Relaxed structures: Fd-3m ScNi2(111) on Fm-3m Au(111)

1 cell of ScNi2(111) on 3 of Au(111), with [1-10] along [1-21]; the film is strained by +4.2% and +4.2% in the plane and −2.8% along its normal. The learned potential PET-MAD placed the film on the substrate, for up to three pairs of terminations. DFT then relaxed up to 6 Å on each side of the interface, with the rest of the substrate held and the rest of the film rigid, and the same atoms of each slab alone.

The strained slab of Fd-3m ScNi2(111) alone (12 Ni and 6 Sc atoms), relaxed in r2SCAN+rVV10:
18
Lattice="0 5.0357 0 -4.361 -2.5178 0 0 0 23.04" pbc="T T F"
Sc -2.902 3.354 6.604
Ni -0.003 3.34 7.002
Sc -1.448 0.836 7.636
Ni -3.625 -0.443 8.896
Ni -3.627 2.099 8.895
Ni -1.47 3.348 8.896
Sc -1.458 0.824 10.491
Ni -2.908 3.348 10.839
Sc -4.36 0.833 11.26
Ni -4.351 -1.684 12.747
Ni -2.185 -0.434 12.745
Ni -2.184 2.099 12.745
Sc 0 3.349 14.226
Ni -1.455 0.833 14.616
Sc -2.907 3.35 15.357
Ni -2.946 0.831 16.416
Ni -0.709 2.122 16.415
Ni -0.711 4.576 16.415

The interface (15 Au, 12 Ni and 6 Sc atoms), relaxed in r2SCAN+rVV10:
33
Lattice="0 5.0357 0 -4.361 -2.5178 0 0 0 35.84" pbc="T T F"
Au -4.359 -0.842 7.14
Au -2.906 1.676 7.14
Au -1.452 4.194 7.14
Au -2.907 -0.004 9.568
Au -1.454 2.514 9.568
Au 0 5.032 9.568
Au -2.907 -1.679 11.939
Au -1.454 0.839 11.939
Au 0 3.357 11.939
Au -2.872 1.696 14.298
Au -0.019 1.689 14.296
Au -1.448 4.159 14.298
Au -2.903 0.003 16.562
Au -4.36 2.516 16.569
Au -1.45 2.521 17.266
Ni -3.62 -1.283 18.767
Ni -1.433 0.013 18.775
Ni -3.653 1.263 18.774
Sc -1.449 2.511 19.996
Ni -2.906 -0.006 20.642
Sc -4.355 2.514 21.059
Ni -2.173 1.261 22.53
Ni -0.003 2.514 22.536
Ni -2.174 3.767 22.535
Sc -0.001 5.028 24.003
Ni -1.455 2.506 24.448
Sc -2.909 -0.008 24.812
Ni -0.731 1.248 26.381
Ni -2.91 2.505 26.381
Ni -0.733 3.761 26.379
Sc -2.904 -0.013 27.717
Ni -0.002 5.02 28.28
Sc -1.453 2.509 28.662

The strained slab of Fd-3m ScNi2(111) alone (12 Ni and 6 Sc atoms), relaxed in r2SCAN+rVV10:
18
Lattice="0 5.0357 0 -4.361 -2.5178 0 0 0 23.04" pbc="T T F"
Ni -3.648 -1.294 6.623
Ni -1.429 -0.013 6.627
Ni -3.647 1.268 6.627
Sc -1.455 2.503 7.683
Ni -2.908 -0.012 8.419
Sc 0 5.024 8.821
Ni -2.175 1.258 10.286
Ni -0.008 2.508 10.291
Ni -2.176 3.76 10.291
Sc -4.36 2.512 11.757
Ni -1.453 2.509 12.202
Sc -2.906 -0.005 12.566
Ni -0.729 1.25 14.135
Ni -2.908 2.507 14.135
Ni -0.731 3.763 14.133
Sc -2.902 -0.011 15.47
Ni 0 5.022 16.034
Sc -1.45 2.511 16.416

The interface (15 Au, 12 Ni and 6 Sc atoms), relaxed in r2SCAN+rVV10:
33
Lattice="0 5.0357 0 -4.361 -2.5178 0 0 0 35.84" pbc="T T F"
Au -4.359 -0.842 6.588
Au -2.906 1.676 6.588
Au -1.452 4.194 6.588
Au -2.907 -0.004 9.016
Au -1.454 2.514 9.016
Au 0 5.032 9.016
Au -2.907 -1.679 11.387
Au -1.454 0.839 11.387
Au 0 3.357 11.387
Au -2.885 1.742 13.729
Au -0.05 1.601 13.783
Au -1.363 4.122 13.769
Au -2.867 -0.039 15.818
Au -1.383 1.415 17.598
Au -0.004 3.939 17.569
Sc -2.867 -1.151 18.272
Ni -0.685 0.154 19.82
Ni -2.858 1.404 19.815
Ni -0.677 2.667 19.816
Sc -2.868 -1.107 21.264
Ni -4.318 1.413 21.693
Sc -1.414 1.424 22.115
Ni -3.588 0.16 23.601
Ni -3.588 2.685 23.598
Ni -1.413 3.942 23.595
Sc -1.409 1.42 25.09
Ni -2.862 -1.097 25.507
Sc -4.316 1.42 25.917
Ni -4.318 -1.102 27.396
Ni -2.141 0.169 27.397
Ni -2.13 2.685 27.399
Sc -4.316 1.418 28.819
Ni -1.403 1.424 29.23

The strained slab of Fd-3m ScNi2(111) alone (12 Ni and 6 Sc atoms), relaxed in r2SCAN+rVV10:
18
Lattice="0 5.0357 0 -4.361 -2.5178 0 0 0 24" pbc="T T F"
Sc -2.852 -1.094 6.669
Ni -0.686 0.186 7.902
Ni -2.831 1.421 7.903
Ni -0.687 2.663 7.908
Sc -2.854 -1.091 9.447
Ni -4.306 1.43 9.773
Sc -1.398 1.43 10.23
Ni -3.586 0.176 11.71
Ni -3.585 2.681 11.711
Ni -1.393 3.946 11.71
Sc -1.403 1.426 13.2
Ni -2.856 -1.091 13.617
Sc -4.311 1.426 14.027
Ni -4.312 -1.096 15.506
Ni -2.135 0.175 15.506
Ni -2.124 2.691 15.509
Sc -4.31 1.424 16.929
Ni -1.397 1.43 17.34
